Relaxed structures from a DFT study of Sb on Ga's site in free-standing monolayer GaSe

They can include metastable forms and reference structures, such as a clean host or a free molecule. Learned potentials proposed many of the starting structures, and made any amorphous part.

A slab (Ga71SbSe72, charge +2), relaxed in r2SCAN+rVV10:
144
Lattice="22.5035 0 0 -11.2517 19.4886 0 0 0 21" pbc="T T F"
Se 3.776 2.181 8.097
Se 7.513 2.168 8.133
Se 11.252 2.166 8.134
Se 14.991 2.168 8.135
Se 18.727 2.18 8.102
Se 0 2.268 8.11
Se -1.882 5.432 8.128
Se 1.883 5.432 8.13
Se 5.634 5.422 8.134
Se 9.379 5.415 8.132
Se 13.124 5.415 8.133
Se 16.87 5.422 8.135
Se -3.752 8.666 8.136
Se 0.001 8.665 8.136
Se 3.753 8.666 8.136
Se 7.501 8.661 8.134
Se 11.251 8.657 8.131
Se 15.002 8.66 8.133
Se -5.622 11.904 8.133
Se -1.874 11.909 8.136
Se 1.875 11.909 8.138
Se 5.622 11.905 8.136
Se 9.372 11.898 8.132
Se 13.13 11.897 8.131
Se -7.489 15.142 8.123
Se 7.488 15.142 8.127
Se 11.251 15.128 8.097
Se -3.747 15.155 8.132
Se 0.001 15.156 8.136
Se 3.748 15.155 8.136
Se -9.288 18.355 8.106
Se -5.606 18.403 8.125
Se -1.869 18.405 8.133
Se 1.87 18.405 8.135
Se 5.606 18.403 8.127
Se 9.287 18.355 8.109
Ga 0 0 8.764
Ga 3.825 0.045 9.269
Ga 7.529 0.008 9.295
Ga 11.252 0.006 9.301
Ga 14.976 0.008 9.298
Ga 18.677 0.044 9.273
Ga 1.952 3.29 9.272
Ga 5.662 3.269 9.291
Ga 9.39 3.258 9.299
Ga 13.114 3.258 9.3
Ga 16.84 3.27 9.293
Ga 20.552 3.292 9.274
Ga -0.001 6.514 9.295
Ga 3.772 6.516 9.299
Ga 7.517 6.502 9.3
Ga 11.252 6.496 9.299
Ga 14.987 6.503 9.3
Ga 18.733 6.515 9.299
Ga -1.877 9.749 9.301
Ga 1.878 9.749 9.302
Ga 5.631 9.741 9.302
Ga 9.379 9.727 9.299
Ga 13.125 9.727 9.298
Ga 16.872 9.741 9.3
Ga 11.252 12.95 9.289
Ga -3.747 12.987 9.298
Ga 0 12.992 9.301
Ga 3.747 12.987 9.301
Ga 7.495 12.964 9.297
Ga 15.009 12.965 9.294
Ga -5.61 16.231 9.289
Ga -1.869 16.24 9.298
Ga 1.869 16.24 9.3
Ga 5.61 16.232 9.294
Ga 9.378 16.153 9.27
Ga 13.126 16.153 9.268
Sb 0 0 11.612
Ga 7.53 0.011 11.729
Ga 11.252 0.007 11.734
Ga 14.974 0.011 11.733
Ga 3.854 0.054 11.697
Ga 18.649 0.053 11.701
Ga 1.975 3.31 11.701
Ga 5.665 3.27 11.728
Ga 9.39 3.258 11.732
Ga 13.113 3.258 11.733
Ga 16.837 3.271 11.73
Ga 20.53 3.311 11.702
Ga 0 6.515 11.725
Ga 3.775 6.516 11.733
Ga 7.517 6.502 11.733
Ga 11.252 6.496 11.733
Ga 14.987 6.503 11.733
Ga 18.729 6.515 11.733
Ga -1.878 9.749 11.733
Ga 1.878 9.749 11.735
Ga 5.632 9.741 11.736
Ga 9.379 9.727 11.732
Ga 13.125 9.727 11.731
Ga 16.872 9.741 11.734
Ga 11.252 12.946 11.726
Ga -3.748 12.987 11.73
Ga 0 12.992 11.733
Ga 3.748 12.987 11.734
Ga 7.497 12.961 11.732
Ga 15.007 12.962 11.728
Ga 9.372 16.123 11.699
Ga 13.132 16.123 11.696
Ga -5.609 16.23 11.719
Ga -1.87 16.24 11.731
Ga 1.87 16.24 11.733
Ga 5.61 16.231 11.723
Se 0 2.223 12.87
Se 3.767 2.173 12.903
Se 7.509 2.168 12.896
Se 11.251 2.166 12.901
Se 14.994 2.169 12.899
Se 18.737 2.174 12.903
Se -1.875 5.418 12.897
Se 1.876 5.417 12.894
Se 5.634 5.418 12.898
Se 9.38 5.415 12.901
Se 13.124 5.415 12.901
Se 16.87 5.419 12.899
Se -3.751 8.664 12.9
Se 0 8.66 12.897
Se 3.751 8.664 12.903
Se 7.503 8.661 12.901
Se 11.252 8.658 12.9
Se 15.001 8.661 12.9
Se -5.624 11.908 12.898
Se -1.876 11.91 12.897
Se 1.875 11.91 12.899
Se 5.625 11.908 12.901
Se 9.377 11.901 12.896
Se 13.128 11.901 12.894
Se 11.253 15.139 12.901
Se -7.497 15.155 12.89
Se -3.753 15.159 12.892
Se -0.001 15.158 12.897
Se 3.753 15.159 12.896
Se 7.498 15.155 12.894
Se -9.325 18.375 12.867
Se -5.622 18.403 12.89
Se -1.873 18.405 12.899
Se 1.873 18.405 12.9
Se 5.622 18.403 12.896
Se 9.326 18.376 12.869

A slab (Ga71SbSe72), relaxed in r2SCAN+rVV10:
144
Lattice="22.5035 0 0 -11.2517 19.4886 0 0 0 21" pbc="T T F"
Se -9.249 18.335 7.649
Se 0.003 2.309 7.651
Se 3.782 2.183 7.757
Se 7.539 2.173 7.809
Se 5.652 5.442 7.809
Se 9.402 5.428 7.85
Se 1.899 5.48 7.786
Se 0 8.683 7.846
Se 3.77 8.703 7.842
Se -3.732 15.147 7.847
Se -5.557 18.393 7.788
Se -1.83 18.402 7.844
Se 11.286 2.165 7.871
Se 15.028 2.155 7.917
Se -1.891 5.422 7.858
Se 13.144 5.412 7.888
Se 16.885 5.388 7.906
Se -3.756 8.66 7.877
Se 7.519 8.691 7.87
Se 11.259 8.676 7.888
Se 15.002 8.661 7.894
Se -5.63 11.906 7.877
Se -1.87 11.913 7.868
Se 1.892 11.931 7.885
Se 9.381 11.936 7.916
Se 13.109 11.928 7.906
Se 5.645 11.952 7.901
Se -7.501 15.14 7.858
Se 0.027 15.162 7.886
Se 3.788 15.179 7.945
Se 1.921 18.401 7.903
Se 18.753 2.081 8.022
Se 11.179 15.199 8.021
Se 9.448 18.446 8.019
Se 7.557 15.226 8.084
Se 5.713 18.42 8.084
Ga 0.269 0.153 8.746
Ga 1.892 3.29 8.875
Ga 5.655 3.265 8.942
Ga -7.458 19.481 8.875
Ga 7.541 0.007 8.973
Ga -1.851 3.251 9.002
Ga 9.4 3.257 9
Ga -3.754 6.499 9.044
Ga 0.007 6.51 8.98
Ga 3.777 6.527 8.971
Ga 7.521 6.511 8.999
Ga 11.266 6.504 9.034
Ga -5.625 9.745 9.044
Ga -1.876 9.747 9.024
Ga 1.883 9.754 9.014
Ga 5.639 9.771 9.029
Ga -3.748 12.99 9.024
Ga 0.004 12.995 9.038
Ga 15.003 12.988 9.044
Ga -5.611 16.239 8.982
Ga -1.863 16.242 9.016
Ga -9.362 16.259 9.001
Ga 0.03 19.486 9.03
Ga 15.014 0.009 9.114
Ga 13.148 3.247 9.055
Ga 16.88 3.239 9.107
Ga 15.012 6.492 9.055
Ga 9.387 9.762 9.054
Ga 13.129 9.754 9.055
Ga 3.762 13.004 9.076
Ga 7.515 12.997 9.113
Ga 11.245 12.998 9.106
Ga 1.891 16.244 9.077
Ga 5.626 16.24 9.195
Ga 9.399 16.345 9.318
Ga 7.605 19.453 9.319
Ga 3.777 0.018 11.307
Ga 1.908 3.266 11.306
Sb 11.069 19.391 11.336
Ga 7.505 0.01 11.403
Ga 5.648 3.261 11.372
Ga 9.384 3.255 11.431
Ga 20.602 3.256 11.439
Ga 0.006 6.496 11.411
Ga 3.762 6.496 11.401
Ga 7.511 6.499 11.43
Ga 1.87 9.732 11.446
Ga -5.624 16.245 11.412
Ga -1.889 16.242 11.447
Ga 13.118 16.215 11.438
Ga 13.133 3.249 11.488
Ga 16.874 3.229 11.536
Ga 11.258 6.5 11.465
Ga 15.008 6.493 11.488
Ga 18.745 6.493 11.476
Ga -5.627 9.744 11.476
Ga -1.88 9.739 11.455
Ga 5.614 9.728 11.46
Ga 9.381 9.748 11.486
Ga 13.128 9.75 11.487
Ga 7.466 12.94 11.534
Ga -3.758 12.991 11.456
Ga -0.014 12.985 11.468
Ga 3.733 12.976 11.509
Ga 11.233 12.997 11.535
Ga 14.995 12.988 11.476
Ga 1.852 16.233 11.51
Ga -0.02 19.486 11.461
Ga 3.689 19.484 11.535
Ga 5.577 16.212 11.62
Ga 9.271 16.34 11.798
Ga 7.536 19.345 11.798
Se 0.059 2.199 12.549
Se 3.751 2.166 12.485
Se 1.886 5.389 12.538
Se -9.328 18.441 12.547
Se -5.645 18.427 12.538
Se 7.491 2.171 12.564
Se 11.235 2.167 12.616
Se -1.851 5.41 12.6
Se 5.626 5.402 12.563
Se 9.372 5.411 12.603
Se 13.123 5.419 12.639
Se -0.002 8.641 12.599
Se 3.738 8.629 12.6
Se 7.495 8.645 12.615
Se -3.746 8.66 12.629
Se 11.254 8.655 12.639
Se 15.006 8.663 12.64
Se -5.626 11.915 12.63
Se -1.89 11.901 12.62
Se 1.845 11.879 12.632
Se -0.041 15.147 12.633
Se -7.494 15.182 12.6
Se -3.77 15.166 12.6
Se -1.911 18.411 12.601
Se 14.981 2.172 12.689
Se 18.783 2.184 12.686
Se 16.883 5.419 12.66
Se 5.584 11.849 12.67
Se 9.371 11.887 12.688
Se 13.135 11.911 12.659
Se 3.678 15.115 12.714
Se 11.283 15.172 12.686
Se 1.802 18.399 12.671
Se 7.417 15.036 12.751
Se 5.479 18.393 12.752
Se 8.924 18.143 13.351

A slab (Ga71SbSe72), relaxed in r2SCAN+rVV10:
144
Lattice="22.5035 0 0 -11.2517 19.4886 0 0 0 21" pbc="T T F"
Se -9.196 18.302 7.992
Se -0.001 2.217 8.136
Se 3.772 2.156 8.123
Se 7.517 2.163 8.136
Se 5.63 5.416 8.141
Se 9.383 5.413 8.146
Se 3.754 8.664 8.147
Se 7.504 8.66 8.145
Se 11.256 8.656 8.146
Se -5.609 11.892 8.14
Se 5.626 11.906 8.147
Se 9.376 11.905 8.141
Se 13.137 11.897 8.135
Se -7.468 15.123 8.128
Se -3.731 15.147 8.143
Se 11.27 15.142 8.123
Se -5.579 18.394 8.128
Se -1.852 18.4 8.14
Se 9.332 18.382 8.136
Se 11.263 2.165 8.155
Se 15.01 2.162 8.188
Se 18.756 2.164 8.248
Se -1.879 5.415 8.167
Se 1.875 5.429 8.156
Se 13.135 5.409 8.164
Se 16.884 5.409 8.188
Se -3.745 8.652 8.169
Se 0.003 8.656 8.169
Se 15.009 8.652 8.155
Se -1.865 11.901 8.154
Se 1.88 11.907 8.151
Se 0.012 15.153 8.154
Se 3.757 15.158 8.169
Se 7.488 15.151 8.155
Se 1.886 18.406 8.17
Se 5.624 18.408 8.167
Ga -11.07 19.384 8.936
Ga 11.255 0 9.316
Ga 5.643 3.247 9.294
Ga 9.382 3.248 9.306
Ga 13.125 3.248 9.33
Ga 1.918 3.254 9.284
Ga -3.743 6.497 9.343
Ga -0.009 6.493 9.331
Ga 3.761 6.502 9.308
Ga 7.506 6.495 9.304
Ga 11.254 6.495 9.312
Ga 15.001 6.498 9.33
Ga -5.624 9.741 9.316
Ga -1.872 9.744 9.323
Ga 1.883 9.745 9.314
Ga 5.63 9.742 9.307
Ga 9.38 9.74 9.304
Ga 13.13 9.739 9.306
Ga -7.484 12.969 9.301
Ga -3.743 12.985 9.308
Ga 0.006 12.989 9.314
Ga 3.754 12.985 9.314
Ga 7.502 12.981 9.308
Ga 11.262 12.978 9.294
Ga -9.338 16.186 9.313
Ga -5.607 16.229 9.302
Ga -1.865 16.238 9.308
Ga 1.878 16.238 9.323
Ga 9.393 16.201 9.283
Ga 5.625 16.25 9.33
Ga -7.435 19.482 9.313
Ga -3.721 19.485 9.301
Ga 3.754 19.482 9.342
Ga 18.731 0.001 9.394
Ga -1.887 3.268 9.394
Ga 16.86 3.259 9.367
Sb 21.611 0.515 11.211
Ga 11.229 -0.001 11.746
Ga 5.631 3.237 11.726
Ga 9.372 3.247 11.738
Ga 1.939 3.272 11.713
Ga 3.764 6.506 11.74
Ga 7.502 6.494 11.735
Ga 11.248 6.498 11.744
Ga 5.631 9.742 11.739
Ga 9.379 9.744 11.735
Ga 13.126 9.749 11.737
Ga -5.637 9.765 11.746
Ga 1.884 9.751 11.745
Ga -7.498 13.005 11.73
Ga -3.751 12.995 11.74
Ga 0.001 12.992 11.746
Ga 3.749 12.981 11.744
Ga 7.5 12.977 11.74
Ga 11.264 12.993 11.726
Ga -5.63 16.243 11.735
Ga -1.878 16.24 11.74
Ga 9.388 16.173 11.712
Ga -9.363 16.336 11.747
Ga -7.578 19.429 11.747
Ga -3.76 19.479 11.731
Ga 13.113 3.251 11.761
Ga 16.849 3.265 11.796
Ga -1.919 3.391 11.834
Ga -3.764 6.534 11.779
Ga -0.007 6.513 11.767
Ga 14.993 6.507 11.761
Ga -1.876 9.755 11.754
Ga 1.866 16.236 11.754
Ga 5.608 16.237 11.766
Ga 3.711 19.482 11.778
Ga 7.355 19.454 11.834
Se -9.448 18.446 12.824
Se 3.763 2.148 12.873
Se 7.5 2.16 12.889
Se 11.238 2.164 12.91
Se 14.977 2.163 12.938
Se 18.732 2.176 12.945
Se 0.033 2.253 12.917
Se 1.885 5.42 12.898
Se 5.629 5.406 12.891
Se 9.373 5.413 12.899
Se 13.117 5.419 12.915
Se 16.866 5.437 12.937
Se -3.765 8.699 12.919
Se 0.011 8.681 12.911
Se 3.758 8.664 12.905
Se 7.505 8.659 12.896
Se 11.251 8.665 12.899
Se 14.996 8.675 12.91
Se -5.629 11.923 12.902
Se -1.875 11.918 12.907
Se 1.876 11.909 12.909
Se 5.628 11.903 12.905
Se 9.385 11.91 12.891
Se 13.131 11.913 12.89
Se 3.74 15.139 12.911
Se 7.501 15.146 12.898
Se -7.504 15.158 12.876
Se -3.751 15.158 12.894
Se -0.006 15.154 12.907
Se 11.273 15.155 12.872
Se 9.317 18.333 12.917
Se -5.628 18.408 12.876
Se -1.888 18.403 12.902
Se 1.836 18.4 12.919
Se -1.893 5.529 13.008
Se 5.517 18.363 13.008

A slab (Ga71SbSe72), relaxed in r2SCAN+rVV10:
144
Lattice="22.5035 0 0 -11.2517 19.4886 0 0 0 21" pbc="T T F"
Se 0.001 2.309 7.661
Se -9.248 18.333 7.659
Se 3.781 2.183 7.769
Se 7.536 2.173 7.819
Se 5.649 5.442 7.819
Se 1.896 5.478 7.798
Se 3.766 8.7 7.848
Se -5.559 18.393 7.799
Se -1.835 18.402 7.847
Se 11.28 2.167 7.874
Se 15.024 2.158 7.914
Se -1.894 5.422 7.864
Se 9.398 5.428 7.858
Se 13.139 5.414 7.891
Se 16.881 5.39 7.908
Se -3.76 8.66 7.882
Se -0.003 8.681 7.853
Se 7.516 8.689 7.876
Se 11.256 8.676 7.893
Se 14.999 8.662 7.899
Se -5.633 11.905 7.883
Se -1.874 11.911 7.872
Se 1.888 11.928 7.886
Se 5.641 11.949 7.9
Se 9.38 11.936 7.917
Se 13.107 11.928 7.911
Se -7.503 15.139 7.865
Se -3.736 15.146 7.853
Se 0.022 15.16 7.886
Se 3.784 15.178 7.939
Se 1.915 18.401 7.898
Se 18.749 2.083 8.02
Se 11.179 15.199 8.022
Se 9.443 18.445 8.019
Se 7.552 15.224 8.076
Se 5.707 18.419 8.073
Ga 0.263 0.148 8.741
Ga 1.89 3.288 8.887
Ga -7.458 19.481 8.888
Ga 7.539 0.007 8.982
Ga -1.857 3.252 9.006
Ga 5.653 3.265 8.954
Ga 9.396 3.257 9.008
Ga 0.004 6.509 8.99
Ga 3.774 6.526 8.982
Ga 7.517 6.512 9.009
Ga 11.262 6.505 9.04
Ga 18.745 6.499 9.049
Ga -1.879 9.747 9.03
Ga 1.88 9.753 9.02
Ga 5.636 9.77 9.033
Ga -3.75 12.99 9.03
Ga 0.001 12.994 9.039
Ga -5.613 16.238 8.99
Ga -1.866 16.242 9.019
Ga -9.363 16.256 9.008
Ga 0.026 19.486 9.031
Ga 15.01 0.008 9.106
Ga 13.144 3.248 9.055
Ga 16.876 3.24 9.107
Ga 15.007 6.493 9.058
Ga -5.628 9.744 9.05
Ga 9.383 9.763 9.058
Ga 13.125 9.754 9.06
Ga 3.759 13.004 9.073
Ga 7.511 12.997 9.108
Ga 11.242 12.999 9.109
Ga 15 12.987 9.051
Ga 1.888 16.244 9.072
Ga 5.622 16.24 9.189
Ga 9.393 16.341 9.314
Ga 7.594 19.454 9.312
Ga 3.781 0.02 11.319
Ga 1.906 3.266 11.318
Sb 11.076 19.388 11.332
Ga 7.505 0.01 11.413
Ga 5.648 3.263 11.384
Ga 9.382 3.256 11.44
Ga 20.598 3.254 11.442
Ga 0.002 6.495 11.42
Ga 3.759 6.497 11.413
Ga 7.509 6.5 11.44
Ga -5.627 16.245 11.421
Ga 13.117 16.214 11.446
Ga 16.871 3.229 11.535
Ga 13.13 3.25 11.488
Ga 11.255 6.501 11.471
Ga 15.004 6.494 11.491
Ga 18.742 6.493 11.48
Ga -1.883 9.739 11.461
Ga 1.867 9.732 11.451
Ga 5.61 9.729 11.464
Ga 9.378 9.75 11.49
Ga 16.873 9.744 11.482
Ga 13.124 9.751 11.493
Ga 7.462 12.939 11.529
Ga -3.76 12.991 11.462
Ga -0.016 12.984 11.47
Ga 3.73 12.976 11.506
Ga 11.23 13 11.538
Ga 14.992 12.988 11.483
Ga -1.891 16.242 11.451
Ga 1.85 16.234 11.505
Ga -0.023 19.486 11.462
Ga 3.684 19.484 11.527
Ga 5.575 16.213 11.614
Ga 9.266 16.338 11.792
Ga 7.528 19.346 11.79
Se 3.751 2.167 12.498
Se 1.883 5.389 12.548
Se -5.644 18.427 12.549
Se 0.054 2.195 12.551
Se 7.491 2.171 12.575
Se 11.235 2.167 12.619
Se -1.856 5.407 12.606
Se 5.624 5.404 12.575
Se 9.371 5.412 12.611
Se 13.121 5.418 12.643
Se -0.005 8.641 12.605
Se 3.735 8.631 12.607
Se 7.492 8.649 12.62
Se -3.749 8.659 12.635
Se 11.251 8.657 12.644
Se 15.002 8.663 12.645
Se -5.628 11.915 12.636
Se -1.892 11.901 12.625
Se 1.844 11.881 12.633
Se -0.042 15.147 12.633
Se -7.497 15.181 12.609
Se -3.771 15.166 12.606
Se -9.325 18.442 12.553
Se -1.91 18.41 12.607
Se 14.978 2.17 12.685
Se 18.777 2.183 12.687
Se 16.879 5.418 12.662
Se 5.581 11.851 12.669
Se 9.367 11.89 12.689
Se 13.131 11.912 12.664
Se 7.413 15.035 12.745
Se 3.675 15.116 12.708
Se 11.278 15.175 12.689
Se 1.801 18.399 12.667
Se 5.473 18.394 12.745
Se 8.915 18.142 13.341

A slab (Ga71SbSe72, charge +1, net moment 1 μB), relaxed in r2SCAN+rVV10:
144
Lattice="22.5035 0 0 -11.2517 19.4886 0 0 0 21" pbc="T T F"
Se 11.253 15.126 7.935
Se -9.274 18.344 7.891
Se 9.268 18.342 7.878
Se 7.491 2.169 8.032
Se 11.249 2.165 8.024
Se 15.007 2.17 8.027
Se 5.617 5.407 8.038
Se 9.371 5.407 8.02
Se 13.128 5.407 8.018
Se 16.883 5.41 8.031
Se -3.737 8.646 8.026
Se 0.001 8.644 8.05
Se 3.738 8.645 8.031
Se 7.491 8.646 8.012
Se 11.25 8.644 7.998
Se 15.01 8.647 8.008
Se -5.609 11.888 7.996
Se -1.868 11.899 8.021
Se 1.871 11.899 8.023
Se 5.611 11.889 8.001
Se 9.368 11.885 7.979
Se 13.135 11.885 7.977
Se -7.468 15.121 7.963
Se 7.471 15.122 7.965
Se -3.738 15.152 8.002
Se 0.001 15.155 8.015
Se 3.74 15.152 8.003
Se -5.61 18.409 8.007
Se -1.872 18.408 8.018
Se 1.871 18.408 8.018
Se 5.606 18.409 8.001
Se -0.002 2.162 8.071
Se 3.724 2.19 8.077
Se 18.773 2.194 8.064
Se -1.863 5.385 8.104
Se 1.862 5.38 8.112
Ga 11.243 19.336 8.809
Ga 18.722 0.007 9.141
Ga 7.492 12.961 9.144
Ga 11.252 12.956 9.122
Ga 15.013 12.959 9.14
Ga -5.614 16.228 9.148
Ga 5.615 16.23 9.147
Ga 9.362 16.186 9.075
Ga 13.144 16.182 9.077
Ga 3.778 0.004 9.154
Ga 7.516 0.004 9.183
Ga 11.251 0.002 9.184
Ga 14.987 0.005 9.18
Ga 9.377 3.249 9.188
Ga 13.123 3.25 9.185
Ga 5.636 3.258 9.212
Ga 16.862 3.26 9.204
Ga -0.001 6.506 9.248
Ga 3.759 6.497 9.215
Ga 7.502 6.49 9.187
Ga 11.25 6.488 9.175
Ga 14.999 6.491 9.183
Ga 18.742 6.498 9.209
Ga -1.874 9.741 9.197
Ga 1.875 9.741 9.199
Ga 5.621 9.731 9.176
Ga 9.375 9.724 9.158
Ga 13.127 9.724 9.155
Ga 16.883 9.73 9.171
Ga -3.746 12.984 9.167
Ga 0.001 12.991 9.182
Ga 3.747 12.985 9.17
Ga -1.87 16.24 9.174
Ga 1.872 16.24 9.175
Ga 1.864 3.231 9.298
Ga 20.632 3.236 9.287
Sb 0.038 0.128 11.531
Ga 9.382 16.17 11.504
Ga 13.135 16.15 11.505
Ga 3.811 0.026 11.586
Ga 7.519 0.008 11.615
Ga 11.254 0.004 11.616
Ga 14.992 0.011 11.613
Ga 18.702 0.038 11.573
Ga 5.634 3.263 11.644
Ga 9.378 3.251 11.621
Ga 13.122 3.252 11.618
Ga 16.861 3.268 11.636
Ga 3.779 6.537 11.644
Ga 7.507 6.496 11.62
Ga 11.251 6.492 11.607
Ga 14.993 6.498 11.616
Ga 18.723 6.538 11.638
Ga 9.378 9.731 11.59
Ga 13.124 9.731 11.588
Ga -1.88 9.762 11.63
Ga 1.881 9.762 11.632
Ga 5.635 9.755 11.609
Ga 16.87 9.752 11.604
Ga -3.752 12.995 11.599
Ga 0.002 13.002 11.614
Ga 3.756 12.998 11.602
Ga 7.505 12.976 11.576
Ga 11.252 12.955 11.555
Ga 15.005 12.967 11.572
Ga -5.618 16.231 11.578
Ga -1.872 16.244 11.606
Ga 1.877 16.245 11.607
Ga 5.624 16.237 11.577
Ga -1.866 3.318 11.735
Ga 1.853 3.315 11.747
Ga -0.001 6.541 11.676
Se 9.382 11.908 12.738
Se 13.123 11.907 12.735
Se -7.508 15.149 12.724
Se 11.253 15.145 12.698
Se 7.52 15.165 12.722
Se -9.328 18.322 12.732
Se 9.363 18.363 12.712
Se 3.75 2.151 12.804
Se 7.504 2.163 12.79
Se 11.251 2.165 12.78
Se 14.997 2.165 12.786
Se 18.743 2.158 12.795
Se 5.636 5.422 12.804
Se 9.381 5.415 12.779
Se 13.122 5.415 12.777
Se 16.865 5.425 12.798
Se -1.911 5.493 12.83
Se 1.906 5.493 12.836
Se -3.768 8.697 12.792
Se 0 8.706 12.813
Se 3.768 8.698 12.796
Se 7.508 8.668 12.768
Se 11.252 8.662 12.759
Se 14.996 8.668 12.765
Se -5.634 11.92 12.759
Se -1.88 11.931 12.776
Se 1.883 11.932 12.778
Se 5.639 11.926 12.761
Se -3.758 15.163 12.758
Se 0.003 15.168 12.772
Se 3.765 15.168 12.759
Se -5.625 18.393 12.759
Se -1.873 18.404 12.777
Se 1.881 18.406 12.776
Se 5.64 18.4 12.754
Se -0.015 2.477 13.122

A slab (Ga71SbSe72, charge +1, net moment 1 μB), relaxed in r2SCAN+rVV10:
144
Lattice="22.5035 0 0 -11.2517 19.4886 0 0 0 21" pbc="T T F"
Se -9.258 18.337 7.921
Se 3.771 2.188 8.046
Se 0.01 2.236 8.061
Se 7.526 2.17 8.072
Se 11.274 2.164 8.102
Se 15.024 2.16 8.132
Se -1.874 5.405 8.132
Se 1.884 5.446 8.076
Se 5.641 5.426 8.069
Se 9.394 5.413 8.086
Se 13.144 5.404 8.109
Se 16.89 5.395 8.129
Se 15.012 8.646 8.105
Se -3.748 8.654 8.107
Se -0.003 8.667 8.096
Se 3.754 8.677 8.075
Se 7.509 8.662 8.081
Se 11.261 8.652 8.091
Se -5.623 11.898 8.092
Se -1.876 11.909 8.095
Se 1.874 11.916 8.094
Se 5.622 11.912 8.084
Se 9.375 11.898 8.084
Se 13.13 11.893 8.086
Se -7.489 15.131 8.065
Se 11.23 15.139 8.086
Se -3.742 15.153 8.078
Se 0.005 15.161 8.098
Se 3.755 15.164 8.112
Se 7.497 15.156 8.124
Se -5.589 18.405 8.057
Se -1.857 18.407 8.089
Se 1.892 18.407 8.113
Se 9.359 18.383 8.125
Se 18.768 2.142 8.181
Se 5.655 18.41 8.169
Ga -11.125 19.469 8.915
Ga 3.786 0.011 9.165
Ga 7.526 0.009 9.237
Ga 1.922 3.288 9.214
Ga 5.66 3.265 9.222
Ga 9.397 3.253 9.25
Ga 3.775 6.519 9.232
Ga 7.52 6.5 9.241
Ga 5.634 9.746 9.242
Ga 9.384 9.731 9.248
Ga 1.88 9.751 9.25
Ga 11.253 12.959 9.246
Ga 15.005 12.971 9.246
Ga -5.616 16.235 9.221
Ga 13.133 16.209 9.183
Ga 11.262 0.001 9.264
Ga 15 0.001 9.296
Ga 13.139 3.246 9.278
Ga 16.876 3.247 9.313
Ga -1.875 3.256 9.305
Ga -3.755 6.503 9.283
Ga 0.008 6.512 9.26
Ga 11.264 6.491 9.258
Ga 15.009 6.488 9.277
Ga -5.625 9.739 9.265
Ga -1.877 9.749 9.262
Ga 13.132 9.728 9.256
Ga -3.751 12.991 9.251
Ga -0.002 12.995 9.257
Ga 3.75 12.99 9.259
Ga 7.499 12.967 9.254
Ga -1.873 16.241 9.25
Ga 1.874 16.24 9.271
Ga 5.619 16.228 9.295
Ga 9.376 16.203 9.286
Ga 7.514 19.481 9.357
Ga 3.757 0.047 11.597
Sb 22.28 0.107 11.64
Ga 1.963 3.342 11.644
Ga 13.089 16.204 11.616
Ga 7.494 0.014 11.669
Ga 11.234 0.001 11.696
Ga 14.964 -0.002 11.726
Ga 13.133 3.248 11.711
Ga 16.88 3.243 11.745
Ga -1.89 3.313 11.742
Ga 5.663 3.269 11.655
Ga 9.392 3.252 11.682
Ga -3.767 6.524 11.714
Ga 0.01 6.528 11.691
Ga 3.784 6.534 11.664
Ga 7.519 6.498 11.673
Ga 11.261 6.491 11.691
Ga 15.006 6.49 11.71
Ga 5.63 9.739 11.674
Ga 9.383 9.727 11.681
Ga 13.131 9.729 11.689
Ga -1.882 9.758 11.694
Ga 1.878 9.753 11.682
Ga 16.868 9.755 11.697
Ga 7.481 12.938 11.684
Ga -3.762 13.001 11.683
Ga -0.011 12.996 11.688
Ga 3.74 12.981 11.692
Ga 11.248 12.951 11.678
Ga 14.986 12.99 11.678
Ga 9.325 16.144 11.723
Ga -5.637 16.247 11.65
Ga -1.891 16.245 11.682
Ga 1.856 16.237 11.703
Ga 5.596 16.212 11.725
Ga 7.451 19.44 11.801
Se 3.772 2.176 12.803
Se 7.505 2.171 12.835
Se 5.636 5.419 12.828
Se 9.381 5.412 12.846
Se 1.911 5.462 12.839
Se 3.758 8.673 12.843
Se 7.503 8.656 12.839
Se -5.641 11.931 12.849
Se 9.374 11.891 12.847
Se 13.126 11.901 12.848
Se 11.258 15.132 12.835
Se -7.536 15.194 12.809
Se -3.78 15.174 12.836
Se -9.436 18.442 12.77
Se -5.678 18.422 12.8
Se -1.907 18.409 12.846
Se 11.25 2.164 12.859
Se 15.001 2.16 12.893
Se 18.785 2.152 12.906
Se 0.092 2.374 12.943
Se 13.129 5.412 12.868
Se 16.885 5.415 12.887
Se -1.871 5.464 12.88
Se -3.757 8.686 12.867
Se 0.002 8.68 12.853
Se 11.255 8.655 12.851
Se 15.004 8.661 12.861
Se -1.89 11.923 12.851
Se 1.863 11.909 12.85
Se 5.611 11.885 12.854
Se 3.722 15.138 12.871
Se 7.461 15.084 12.873
Se -0.025 15.159 12.853
Se 1.84 18.399 12.874
Se 5.561 18.376 12.907
Se 9.185 18.197 13.079
